Relaxed structures from a DFT study of interstitial W inside the layer in free-standing monolayer WSe2 (2H) under 2% biaxial compression

They can include metastable forms and reference structures, such as a clean host or a free molecule. Learned potentials proposed many of the starting structures, and made any amorphous part.

A slab (Se72W37, charge -1, net moment 1 μB), relaxed in r2SCAN+rVV10:
109
Lattice="19.3992 0 0 -9.6996 16.8002 0 0 0 19" pbc="T T F"
Se -0.068 2.386 7.282
Se -7.876 15.547 7.346
Se 3.166 1.838 7.608
Se 6.495 1.851 7.637
Se 4.869 4.692 7.601
Se 1.642 4.908 7.558
Se 3.252 7.57 7.644
Se -4.736 15.79 7.578
Se 9.753 1.862 7.728
Se 8.128 4.662 7.686
Se -1.673 4.808 7.71
Se 6.497 7.485 7.67
Se 9.735 7.456 7.737
Se -0.03 7.57 7.689
Se -1.635 10.296 7.738
Se 1.604 10.324 7.701
Se 4.858 10.317 7.69
Se 8.096 10.265 7.727
Se -6.434 12.973 7.72
Se -3.217 13.036 7.727
Se 0.003 13.083 7.729
Se -1.581 15.857 7.709
Se 13.002 1.852 7.822
Se 11.366 4.644 7.775
Se 14.572 4.611 7.813
Se 12.95 7.439 7.789
Se -3.262 7.5 7.771
Se 11.321 10.247 7.773
Se -4.86 10.251 7.775
Se 3.236 13.089 7.758
Se 6.481 13.127 7.815
Se 9.626 13.051 7.794
Se 4.846 15.84 7.782
Se 1.637 15.873 7.766
Se 16.239 1.753 7.934
Se 8.244 15.996 8.088
W 0.806 0.575 8.582
W 1.573 3.094 9.233
W -6.374 16.638 9.22
W 4.845 2.806 9.268
W 6.469 5.597 9.332
W 3.268 5.685 9.299
W -3.245 16.787 9.35
W 9.693 0.003 9.422
W 8.086 2.788 9.366
W -1.466 2.972 9.42
W 9.712 5.586 9.418
W 0.023 5.708 9.361
W -1.621 8.447 9.431
W 4.87 8.431 9.352
W 8.09 8.386 9.4
W 1.622 8.453 9.368
W -3.239 11.204 9.446
W -0.008 11.223 9.419
W 3.226 11.201 9.407
W 6.459 11.177 9.415
W 11.32 13.926 9.36
W -4.836 14.008 9.38
W -1.62 14.002 9.413
W 1.599 13.996 9.443
W 11.336 2.781 9.465
W 14.606 2.769 9.523
W -3.24 5.643 9.465
W 12.959 5.577 9.486
W -4.856 8.41 9.479
W 11.324 8.379 9.457
W -6.463 11.193 9.466
W 9.689 11.168 9.452
W 4.8 13.993 9.508
W 3.229 16.771 9.495
W 8.055 13.967 9.589
W 6.308 16.582 9.645
W 18.535 0.346 10.341
Se 3.177 1.846 10.842
Se -8.266 15.977 10.872
Se 6.406 1.88 11.006
Se 4.837 4.645 10.982
Se 1.695 4.824 11.037
Se 6.452 7.438 11.047
Se 3.262 7.502 11.029
Se 9.662 1.868 11.108
Se 8.05 4.652 11.054
Se 11.304 4.654 11.142
Se -1.574 4.787 11.124
Se 9.681 7.443 11.114
Se 0.03 7.528 11.083
Se 4.838 10.238 11.085
Se 8.065 10.224 11.116
Se 11.311 10.246 11.148
Se -1.611 10.297 11.129
Se 1.613 10.273 11.093
Se 3.176 13.016 11.144
Se 9.754 13.025 11.145
Se -6.469 13.116 11.106
Se -3.249 13.092 11.104
Se -0.027 13.074 11.121
Se -4.88 15.886 11.069
Se -1.659 15.885 11.082
Se 1.555 15.858 11.14
Se 16.361 1.804 11.175
Se 12.946 1.853 11.182
Se 14.59 4.653 11.187
Se -3.216 7.507 11.153
Se 12.933 7.455 11.165
Se -4.849 10.286 11.161
Se 6.392 12.94 11.169
Se 0.179 2.322 11.292
Se 4.676 15.776 11.303
Se 7.765 15.465 11.718

A slab (Se72W37, charge -1, net moment 1 μB), relaxed in r2SCAN+rVV10:
109
Lattice="19.3992 0 0 -9.6996 16.8002 0 0 0 19" pbc="T T F"
Se -1.636 4.91 7.701
Se 1.638 4.91 7.701
Se -4.671 15.766 7.692
Se 4.673 15.766 7.693
Se 6.453 1.859 7.813
Se 9.701 1.873 7.809
Se 12.949 1.859 7.813
Se 0.001 2.142 7.777
Se 4.832 4.667 7.818
Se 8.077 4.661 7.815
Se 11.324 4.66 7.815
Se 14.569 4.667 7.818
Se -3.256 7.549 7.802
Se 3.258 7.549 7.802
Se 6.472 7.461 7.808
Se 9.701 7.455 7.81
Se 12.929 7.46 7.808
Se 0.001 7.587 7.813
Se 8.079 10.246 7.811
Se 11.322 10.246 7.811
Se -4.853 10.275 7.804
Se -1.61 10.302 7.791
Se 1.612 10.302 7.792
Se 4.855 10.276 7.804
Se -6.421 13.039 7.802
Se -3.187 13.026 7.8
Se 3.19 13.026 7.8
Se 6.423 13.039 7.803
Se 9.701 13.019 7.807
Se 0.001 13.067 7.797
Se -8.004 15.771 7.819
Se 8.007 15.771 7.819
Se -1.578 15.856 7.807
Se 1.58 15.856 7.807
Se 3.156 1.806 7.899
Se 16.246 1.806 7.899
W 9.701 0.003 9.5
W 1.293 0.75 9.5
W 18.109 0.75 9.5
W 4.843 2.793 9.5
W 8.079 2.791 9.5
W 11.322 2.791 9.5
W 14.558 2.792 9.5
W -1.609 3.254 9.5
W 1.611 3.254 9.5
W 6.458 5.6 9.5
W 9.701 5.592 9.5
W 12.943 5.6 9.5
W -3.227 5.705 9.5
W 0.001 5.734 9.5
W 3.229 5.704 9.5
W 4.871 8.427 9.5
W 8.083 8.383 9.5
W 11.318 8.383 9.5
W 14.53 8.427 9.5
W -1.634 8.478 9.5
W 1.636 8.478 9.5
W -6.45 11.192 9.5
W -3.217 11.186 9.5
W 0.001 11.218 9.5
W 3.219 11.186 9.5
W 6.452 11.192 9.5
W 9.701 11.169 9.5
W 8.066 13.888 9.5
W 11.335 13.887 9.5
W -4.761 13.97 9.5
W -1.596 13.984 9.5
W 1.598 13.984 9.5
W 4.764 13.969 9.5
W -6.135 16.5 9.5
W 6.137 16.5 9.5
W -3.193 16.762 9.5
W 3.195 16.762 9.5
Se 3.156 1.806 11.101
Se 16.246 1.806 11.102
Se 6.453 1.859 11.187
Se 9.701 1.872 11.191
Se 12.948 1.859 11.187
Se 0.001 2.142 11.223
Se 4.832 4.667 11.182
Se 8.077 4.66 11.185
Se 11.324 4.66 11.185
Se 14.569 4.667 11.182
Se -3.256 7.549 11.198
Se 3.258 7.549 11.198
Se 6.472 7.46 11.193
Se 9.701 7.454 11.191
Se 12.929 7.46 11.193
Se 0.001 7.587 11.187
Se 8.079 10.246 11.19
Se 11.322 10.246 11.19
Se -4.853 10.276 11.196
Se -1.61 10.302 11.209
Se 1.612 10.302 11.209
Se 4.855 10.276 11.196
Se -6.421 13.039 11.198
Se -3.187 13.026 11.2
Se 3.189 13.026 11.201
Se 6.423 13.039 11.198
Se 9.701 13.019 11.193
Se 0.001 13.067 11.203
Se -8.004 15.771 11.181
Se 8.006 15.771 11.181
Se -1.578 15.856 11.193
Se 1.58 15.856 11.193
Se -1.636 4.91 11.299
Se 1.638 4.91 11.299
Se -4.671 15.766 11.308
Se 4.673 15.767 11.308

A slab (Se72W37, charge -1, net moment 1 μB), relaxed in r2SCAN+rVV10:
109
Lattice="19.3992 0 0 -9.6996 16.8002 0 0 0 19" pbc="T T F"
Se 0.001 2.163 7.746
Se -1.633 4.88 7.725
Se 1.636 4.88 7.725
Se -4.67 15.772 7.702
Se 4.672 15.772 7.702
Se 6.464 1.86 7.814
Se 9.701 1.869 7.805
Se 12.937 1.86 7.814
Se 4.845 4.669 7.811
Se 8.083 4.664 7.816
Se 11.319 4.664 7.816
Se 14.556 4.669 7.811
Se -3.259 7.532 7.807
Se 3.261 7.532 7.806
Se 6.474 7.466 7.809
Se 9.701 7.463 7.809
Se 12.927 7.466 7.809
Se 0.001 7.57 7.802
Se -4.853 10.275 7.802
Se -1.611 10.287 7.799
Se 1.613 10.287 7.799
Se 4.855 10.276 7.801
Se 8.082 10.257 7.81
Se 11.319 10.257 7.81
Se -6.423 13.046 7.814
Se -3.186 13.024 7.797
Se 3.188 13.024 7.797
Se 6.425 13.046 7.814
Se 9.701 13.039 7.808
Se 0.001 13.06 7.799
Se -7.976 15.776 7.769
Se 7.979 15.776 7.769
Se -1.576 15.852 7.807
Se 1.578 15.852 7.806
Se 3.187 1.807 7.911
Se 16.214 1.807 7.91
W 9.701 0.001 9.5
W 1.219 0.664 9.5
W 18.183 0.663 9.5
W 4.862 2.805 9.5
W 8.087 2.791 9.5
W 11.314 2.791 9.5
W 14.54 2.805 9.5
W -1.612 3.189 9.5
W 1.615 3.19 9.5
W 6.462 5.602 9.5
W 9.701 5.6 9.5
W 12.939 5.602 9.5
W -3.247 5.681 9.5
W 0.001 5.735 9.5
W 3.249 5.681 9.5
W 4.871 8.429 9.5
W 8.086 8.393 9.5
W 11.315 8.393 9.5
W 14.531 8.429 9.5
W -1.626 8.452 9.5
W 1.628 8.452 9.5
W -6.451 11.191 9.5
W -3.221 11.185 9.5
W 0.001 11.21 9.5
W 3.223 11.185 9.5
W 6.453 11.191 9.5
W 9.701 11.184 9.5
W 8.076 13.921 9.5
W 11.325 13.921 9.5
W -4.752 13.973 9.5
W -1.595 13.98 9.5
W 1.597 13.98 9.5
W 4.754 13.973 9.5
W -6.147 16.511 9.5
W 6.149 16.511 9.5
W -3.184 16.765 9.5
W 3.186 16.765 9.5
Se 3.187 1.807 11.089
Se 16.214 1.807 11.089
Se 6.464 1.86 11.186
Se 9.701 1.869 11.195
Se 12.937 1.86 11.186
Se 4.845 4.669 11.189
Se 8.083 4.664 11.184
Se 11.319 4.664 11.184
Se 14.556 4.669 11.189
Se -3.259 7.532 11.194
Se 3.261 7.532 11.194
Se 6.474 7.466 11.191
Se 9.701 7.463 11.191
Se 12.927 7.466 11.191
Se 0.001 7.57 11.198
Se -4.853 10.275 11.199
Se -1.611 10.287 11.201
Se 1.613 10.287 11.201
Se 4.855 10.276 11.199
Se 8.082 10.257 11.19
Se 11.319 10.257 11.19
Se -6.423 13.046 11.186
Se -3.186 13.024 11.203
Se 3.188 13.024 11.203
Se 6.425 13.046 11.186
Se 9.701 13.039 11.192
Se 0.001 13.06 11.202
Se -7.976 15.777 11.23
Se 7.979 15.776 11.231
Se -1.576 15.853 11.194
Se 1.578 15.853 11.194
Se 0.001 2.163 11.254
Se -1.633 4.879 11.275
Se 1.636 4.88 11.275
Se -4.67 15.772 11.298
Se 4.672 15.772 11.298

A slab (Se72W37, charge -1, net moment 3 μB), relaxed in r2SCAN+rVV10:
109
Lattice="19.3992 0 0 -9.6996 16.8002 0 0 0 19" pbc="T T F"
Se -0.123 2.396 7.401
Se -7.792 15.5 7.372
Se -4.71 15.791 7.634
Se 3.097 1.86 7.714
Se 6.477 1.855 7.723
Se 4.844 4.674 7.708
Se 1.613 4.848 7.727
Se 3.233 7.539 7.745
Se 9.746 1.864 7.814
Se 8.112 4.656 7.775
Se -1.689 4.818 7.848
Se 9.726 7.444 7.812
Se -0.029 7.55 7.803
Se 6.482 7.467 7.756
Se -4.842 10.236 7.843
Se 8.091 10.248 7.795
Se 11.328 10.228 7.83
Se -1.621 10.285 7.825
Se 1.609 10.311 7.79
Se 4.849 10.295 7.767
Se -6.4 12.94 7.774
Se -3.193 13.027 7.79
Se 9.64 13.027 7.81
Se 0.019 13.08 7.805
Se 3.244 13.093 7.833
Se -1.567 15.859 7.784
Se 1.654 15.88 7.848
Se 13.001 1.864 7.909
Se 11.358 4.645 7.862
Se 14.568 4.624 7.918
Se 12.951 7.435 7.873
Se -3.258 7.5 7.872
Se 6.461 13.1 7.859
Se 4.878 15.873 7.879
Se 16.25 1.808 8.065
Se 8.24 15.966 8.159
W 0.741 0.485 8.538
W -6.362 16.627 9.269
W 4.824 2.789 9.371
W 1.484 3.029 9.407
W 6.456 5.585 9.427
W 3.26 5.667 9.417
W 4.86 8.416 9.44
W 11.332 13.908 9.392
W -4.816 14.001 9.432
W -3.239 16.783 9.423
W 9.701 0.002 9.502
W 8.073 2.783 9.452
W 9.7 5.583 9.502
W 0.001 5.713 9.503
W -1.619 8.449 9.534
W 1.621 8.449 9.471
W 8.085 8.376 9.475
W 11.316 8.376 9.53
W -3.231 11.202 9.519
W 0.001 11.225 9.502
W 3.233 11.202 9.486
W 6.455 11.17 9.48
W 9.7 11.167 9.502
W 12.946 11.17 9.524
W -1.608 14 9.485
W 1.61 14 9.52
W 11.327 2.783 9.552
W 14.577 2.789 9.634
W -1.483 3.031 9.599
W 12.945 5.585 9.578
W -3.259 5.668 9.588
W -4.858 8.416 9.566
W 8.069 13.908 9.61
W 4.818 14.001 9.572
W 3.241 16.783 9.581
W 6.364 16.628 9.733
W 18.661 0.488 10.459
Se -8.24 15.967 10.841
Se 3.151 1.807 10.939
Se 6.4 1.863 11.095
Se 4.833 4.624 11.087
Se 8.043 4.645 11.143
Se 6.45 7.435 11.132
Se 3.26 7.499 11.134
Se -6.459 13.101 11.144
Se -4.876 15.873 11.124
Se 9.655 1.864 11.191
Se 11.289 4.656 11.23
Se 1.69 4.817 11.157
Se 9.674 7.444 11.192
Se 0.031 7.55 11.203
Se 12.919 7.468 11.249
Se 4.844 10.236 11.162
Se 8.073 10.228 11.174
Se 11.31 10.249 11.209
Se -4.848 10.295 11.238
Se -1.607 10.312 11.215
Se 1.623 10.285 11.18
Se 6.403 12.941 11.229
Se 3.196 13.028 11.214
Se 9.761 13.028 11.193
Se -3.242 13.093 11.172
Se -0.016 13.081 11.199
Se -1.652 15.88 11.157
Se 1.569 15.859 11.22
Se 12.924 1.855 11.282
Se 16.304 1.86 11.29
Se 14.557 4.674 11.298
Se -1.611 4.849 11.279
Se -3.231 7.539 11.261
Se 4.713 15.791 11.369
Se 0.123 2.394 11.604
Se 7.797 15.502 11.628

A slab (Se72W37, charge -1, net moment 1 μB), relaxed in r2SCAN+rVV10:
109
Lattice="19.3992 0 0 -9.6996 16.8002 0 0 0 19" pbc="T T F"
Se 0.001 2.271 7.369
Se -7.715 15.658 7.487
Se 7.716 15.659 7.488
Se 3.203 1.89 7.944
Se 6.474 1.87 7.9
Se 9.7 1.869 7.922
Se 12.927 1.87 7.9
Se 16.197 1.89 7.944
Se -1.646 4.705 7.933
Se 1.648 4.705 7.933
Se 4.862 4.673 7.902
Se 8.087 4.666 7.917
Se 11.313 4.666 7.917
Se 14.538 4.673 7.902
Se -3.228 7.481 7.904
Se 0.001 7.48 7.902
Se 3.23 7.481 7.904
Se 6.467 7.464 7.914
Se 9.7 7.46 7.91
Se 12.934 7.464 7.914
Se -4.829 10.251 7.904
Se -1.609 10.266 7.917
Se 1.61 10.266 7.917
Se 4.831 10.251 7.904
Se 8.08 10.254 7.887
Se 11.321 10.254 7.887
Se -6.42 13.008 7.893
Se 6.421 13.008 7.892
Se -3.206 13.056 7.898
Se 0.001 13.062 7.915
Se 3.208 13.056 7.898
Se 9.7 13.064 7.883
Se -4.782 15.875 7.905
Se -1.598 15.863 7.913
Se 1.6 15.863 7.913
Se 4.783 15.875 7.904
W 0.001 0.02 8.077
W -8.047 14.045 9.523
W 8.049 14.045 9.523
W -6.494 16.738 9.549
W 6.495 16.738 9.549
W 6.495 0.009 9.599
W 9.7 0 9.61
W 12.906 0.009 9.599
W -1.444 2.767 9.573
W 1.445 2.767 9.573
W 4.881 2.819 9.593
W 8.079 2.797 9.607
W 11.322 2.797 9.607
W 14.52 2.819 9.593
W 0.001 5.633 9.595
W 3.278 5.632 9.599
W 6.47 5.6 9.604
W 9.7 5.601 9.605
W 12.931 5.6 9.603
W 16.123 5.632 9.599
W -4.842 8.398 9.602
W -1.61 8.402 9.606
W 1.612 8.402 9.606
W 4.844 8.398 9.602
W 8.087 8.403 9.595
W 11.314 8.403 9.595
W -3.226 11.2 9.6
W 0.001 11.202 9.608
W 3.228 11.2 9.6
W 6.457 11.171 9.583
W 9.7 11.193 9.565
W 12.943 11.171 9.583
W -4.821 13.991 9.576
W -1.61 13.995 9.605
W 1.611 13.995 9.605
W 4.823 13.991 9.576
W 0.001 0.093 10.361
Se 3.19 1.864 11.208
Se 16.21 1.864 11.208
Se -1.642 4.67 11.243
Se 1.643 4.67 11.243
Se -6.469 13.053 11.231
Se 6.471 13.053 11.231
Se 9.7 13.102 11.193
Se -4.84 15.878 11.246
Se 4.841 15.878 11.246
Se 6.46 1.866 11.3
Se 9.7 1.871 11.296
Se 12.941 1.866 11.3
Se 4.857 4.665 11.295
Se 8.085 4.669 11.294
Se 11.316 4.669 11.294
Se 14.544 4.665 11.295
Se -3.231 7.476 11.303
Se 0.001 7.468 11.304
Se 3.232 7.476 11.303
Se 6.473 7.471 11.288
Se 9.7 7.472 11.288
Se 12.928 7.471 11.288
Se -4.847 10.265 11.288
Se -1.616 10.268 11.295
Se 1.617 10.268 11.295
Se 4.849 10.265 11.288
Se 8.093 10.28 11.274
Se 11.308 10.28 11.274
Se -3.234 13.067 11.291
Se 0.001 13.065 11.299
Se 3.235 13.067 11.291
Se -1.612 15.864 11.298
Se 1.614 15.864 11.298
Se -7.884 15.738 11.462
Se 7.885 15.738 11.462
Se 0.001 2.148 11.631

A slab (Se72W37, charge -1, net moment 1 μB), relaxed in HSE06:
109
Lattice="19.3288 0 0 -9.6644 16.7392 0 0 0 19" pbc="T T F"
Se 0 2.293 7.402
Se -7.662 15.592 7.5
Se 7.663 15.592 7.5
Se 3.198 1.876 7.947
Se 6.449 1.865 7.929
Se 9.665 1.862 7.947
Se 12.88 1.864 7.928
Se 16.132 1.876 7.947
Se 8.057 4.648 7.939
Se 11.272 4.648 7.939
Se 4.843 4.657 7.922
Se 14.486 4.657 7.922
Se 6.441 7.436 7.934
Se 9.665 7.431 7.928
Se 12.889 7.436 7.934
Se -3.218 7.455 7.927
Se 0 7.459 7.924
Se 3.218 7.455 7.927
Se -4.809 10.214 7.923
Se -1.603 10.231 7.939
Se 1.603 10.231 7.939
Se 4.81 10.214 7.923
Se 8.047 10.213 7.901
Se 11.282 10.213 7.901
Se -6.388 12.955 7.902
Se -3.191 13.009 7.921
Se 0 13.017 7.941
Se 3.192 13.009 7.921
Se 6.389 12.955 7.902
Se 9.665 13.011 7.88
Se -4.756 15.816 7.923
Se -1.591 15.806 7.939
Se 1.592 15.806 7.939
Se 4.757 15.816 7.923
W 0 0.015 8.013
Se -1.64 4.694 7.95
Se 1.641 4.694 7.95
W -8.019 13.983 9.518
W 8.019 13.983 9.518
W 6.471 0.007 9.62
W 9.665 0.001 9.633
W 12.859 0.007 9.62
W -1.471 2.765 9.583
W 1.472 2.765 9.583
W 4.847 2.807 9.609
W 8.051 2.79 9.627
W 11.278 2.79 9.627
W 14.482 2.807 9.609
W 0 5.616 9.61
W 3.261 5.609 9.616
W 6.445 5.579 9.621
W 9.665 5.581 9.622
W 12.884 5.579 9.621
W 16.068 5.609 9.616
W -4.826 8.37 9.619
W -1.606 8.374 9.624
W 1.606 8.374 9.624
W 4.827 8.37 9.619
W 8.056 8.372 9.608
W 11.273 8.372 9.608
W 6.433 11.132 9.594
W 12.896 11.132 9.594
W -3.215 11.159 9.618
W 0 11.162 9.629
W 3.216 11.159 9.618
W 9.665 11.154 9.568
W -4.804 13.94 9.59
W -1.605 13.946 9.626
W 1.605 13.946 9.626
W 4.805 13.94 9.59
W -6.461 16.68 9.559
W 6.462 16.681 9.559
W 0.001 0.113 10.298
Se 3.18 1.848 11.227
Se 16.149 1.848 11.227
Se -6.454 13.01 11.235
Se 6.455 13.01 11.235
Se 9.665 13.057 11.189
Se 6.43 1.863 11.31
Se 9.665 1.866 11.314
Se 12.899 1.863 11.31
Se 4.837 4.647 11.308
Se 14.493 4.647 11.308
Se -1.632 4.653 11.254
Se 1.633 4.653 11.254
Se 8.054 4.654 11.309
Se 11.275 4.654 11.309
Se -3.222 7.449 11.314
Se 0 7.443 11.317
Se 3.222 7.449 11.314
Se 6.449 7.446 11.3
Se 9.665 7.448 11.298
Se 12.88 7.446 11.3
Se -4.834 10.231 11.3
Se -1.612 10.232 11.311
Se 1.613 10.232 11.311
Se 4.834 10.231 11.3
Se 8.066 10.245 11.279
Se 11.263 10.245 11.279
Se -3.226 13.02 11.304
Se 0 13.018 11.316
Se 3.227 13.02 11.304
Se -4.828 15.818 11.26
Se -1.608 15.807 11.317
Se 1.608 15.807 11.317
Se 4.828 15.818 11.26
Se -7.874 15.682 11.433
Se 7.874 15.682 11.433
Se 0 2.148 11.598

A slab (Se72W37, charge -2, net moment 2 μB), relaxed in r2SCAN+rVV10:
109
Lattice="19.3992 0 0 -9.6996 16.8002 0 0 0 19" pbc="T T F"
Se -0.121 2.413 7.395
Se -7.843 15.498 7.376
Se -4.729 15.784 7.633
Se 6.467 1.849 7.727
Se 3.086 1.856 7.726
Se 4.838 4.671 7.71
Se 1.611 4.86 7.727
Se 3.231 7.545 7.742
Se 9.746 1.859 7.814
Se 8.11 4.649 7.777
Se -1.688 4.842 7.837
Se 9.728 7.437 7.814
Se 6.48 7.461 7.754
Se -0.029 7.563 7.802
Se 8.091 10.236 7.79
Se 11.333 10.217 7.831
Se -1.624 10.293 7.826
Se 1.609 10.319 7.787
Se 4.854 10.298 7.765
Se -6.418 12.947 7.769
Se -3.203 13.03 7.795
Se 9.642 12.996 7.814
Se 0.017 13.085 7.805
Se 3.251 13.098 7.833
Se 6.47 13.106 7.839
Se -1.574 15.858 7.786
Se 1.66 15.881 7.849
Se 13.009 1.858 7.91
Se 11.361 4.639 7.863
Se 14.573 4.624 7.917
Se 12.954 7.432 7.875
Se -3.259 7.51 7.871
Se -4.85 10.243 7.852
Se 4.895 15.869 7.874
Se 16.264 1.805 8.067
Se 8.282 15.968 8.146
W 0.769 0.53 8.566
W -6.374 16.616 9.271
W 4.815 2.787 9.376
W 1.477 3.056 9.419
W 6.453 5.58 9.427
W 3.259 5.678 9.419
W 4.86 8.417 9.436
W 11.324 13.881 9.403
W -4.832 13.999 9.434
W -3.251 16.776 9.424
W 9.701 -0.001 9.502
W 8.07 2.776 9.453
W 9.701 5.575 9.502
W 0.001 5.73 9.503
W 8.082 8.367 9.473
W 11.319 8.367 9.532
W -1.62 8.459 9.534
W 1.622 8.459 9.47
W 9.701 11.14 9.502
W -3.234 11.205 9.522
W 0.001 11.231 9.502
W 3.236 11.205 9.482
W 6.462 11.181 9.472
W 12.939 11.181 9.532
W -1.611 14.001 9.486
W 1.613 14.001 9.518
W 11.331 2.776 9.551
W 14.586 2.788 9.63
W -1.477 3.059 9.587
W 12.948 5.58 9.578
W -3.257 5.679 9.585
W -4.858 8.418 9.569
W 8.077 13.881 9.6
W 4.834 13.999 9.569
W 3.253 16.776 9.58
W 6.376 16.616 9.734
W 18.632 0.534 10.437
Se 3.138 1.803 10.938
Se -8.28 15.969 10.855
Se 6.393 1.858 11.095
Se 4.828 4.624 11.088
Se 8.04 4.639 11.141
Se 6.447 7.432 11.13
Se 3.261 7.51 11.134
Se -4.893 15.869 11.129
Se 9.655 1.859 11.19
Se 11.291 4.649 11.228
Se 1.69 4.841 11.168
Se 9.673 7.437 11.191
Se 12.921 7.462 11.25
Se 0.032 7.564 11.203
Se 4.853 10.243 11.152
Se 8.068 10.218 11.173
Se 11.31 10.237 11.214
Se -4.852 10.299 11.239
Se -1.607 10.319 11.217
Se 1.626 10.293 11.179
Se 6.421 12.947 11.235
Se 3.205 13.03 11.209
Se 9.759 12.997 11.188
Se -6.468 13.106 11.164
Se -3.249 13.098 11.171
Se -0.015 13.085 11.199
Se -1.658 15.88 11.156
Se 1.577 15.858 11.218
Se 12.934 1.849 11.278
Se 16.315 1.856 11.279
Se 14.563 4.671 11.295
Se -1.61 4.862 11.28
Se -3.23 7.546 11.262
Se 4.731 15.783 11.371
Se 0.122 2.414 11.614
Se 7.848 15.499 11.624

A slab (Se72W37, charge -2), relaxed in r2SCAN+rVV10:
109
Lattice="19.3992 0 0 -9.6996 16.8002 0 0 0 19" pbc="T T F"
Se -1.647 4.903 7.682
Se 1.65 4.902 7.682
Se -4.669 15.77 7.688
Se 4.672 15.77 7.687
Se 6.453 1.861 7.809
Se 9.701 1.877 7.811
Se 12.949 1.861 7.809
Se 0.001 2.126 7.777
Se 4.826 4.669 7.821
Se 8.075 4.663 7.814
Se 11.327 4.663 7.814
Se 14.576 4.67 7.822
Se 6.472 7.46 7.804
Se 9.701 7.456 7.811
Se 12.93 7.46 7.805
Se -3.249 7.552 7.799
Se 0.001 7.572 7.837
Se 3.252 7.552 7.799
Se 8.078 10.248 7.811
Se 11.324 10.248 7.811
Se -4.849 10.273 7.808
Se -1.605 10.308 7.78
Se 1.608 10.307 7.78
Se 4.852 10.273 7.808
Se -6.413 13.036 7.795
Se -3.187 13.028 7.802
Se 3.19 13.028 7.802
Se 6.416 13.036 7.794
Se 9.701 13.025 7.816
Se 0.001 13.067 7.797
Se -7.999 15.767 7.826
Se 8.002 15.767 7.826
Se -1.578 15.857 7.808
Se 1.581 15.858 7.808
Se 3.156 1.806 7.9
Se 16.245 1.807 7.9
W 9.701 0.006 9.5
W 1.293 0.755 9.5
W 18.108 0.756 9.5
W 4.845 2.789 9.5
W 8.077 2.796 9.5
W 11.325 2.796 9.5
W 14.557 2.79 9.5
W -1.614 3.262 9.5
W 1.617 3.261 9.5
W 6.459 5.604 9.5
W 9.701 5.591 9.5
W 12.943 5.604 9.5
W -3.211 5.715 9.5
W 0.002 5.681 9.5
W 3.214 5.714 9.5
W 4.87 8.419 9.5
W 8.08 8.384 9.5
W 11.322 8.384 9.5
W 14.532 8.419 9.5
W -1.644 8.498 9.5
W 1.647 8.497 9.5
W -6.446 11.195 9.5
W -3.205 11.185 9.5
W 0.001 11.216 9.5
W 3.208 11.185 9.5
W 6.449 11.195 9.5
W 9.701 11.169 9.5
W 8.045 13.882 9.5
W 11.357 13.882 9.5
W -4.765 13.974 9.5
W -1.594 13.985 9.5
W 1.597 13.985 9.5
W 4.768 13.974 9.5
W -6.13 16.504 9.5
W 6.133 16.504 9.5
W -3.195 16.762 9.5
W 3.198 16.762 9.5
Se 3.156 1.806 11.1
Se 16.245 1.807 11.1
Se 6.453 1.861 11.19
Se 9.701 1.877 11.189
Se 12.949 1.861 11.191
Se 0.001 2.126 11.223
Se 4.826 4.669 11.178
Se 8.075 4.663 11.185
Se 11.327 4.663 11.186
Se 14.576 4.67 11.178
Se 6.472 7.46 11.195
Se 9.701 7.456 11.189
Se 12.93 7.46 11.195
Se -3.249 7.552 11.201
Se 0.001 7.572 11.163
Se 3.252 7.552 11.201
Se 8.078 10.248 11.188
Se 11.324 10.248 11.189
Se -4.849 10.274 11.192
Se -1.605 10.308 11.22
Se 1.608 10.307 11.219
Se 4.852 10.273 11.192
Se -6.413 13.037 11.205
Se -3.187 13.028 11.198
Se 3.19 13.028 11.197
Se 6.416 13.036 11.205
Se 9.701 13.025 11.184
Se 0.001 13.068 11.203
Se -7.998 15.767 11.174
Se 8.002 15.767 11.174
Se -1.578 15.857 11.192
Se 1.581 15.857 11.191
Se -1.646 4.903 11.318
Se 1.65 4.902 11.318
Se -4.669 15.77 11.312
Se 4.672 15.769 11.312
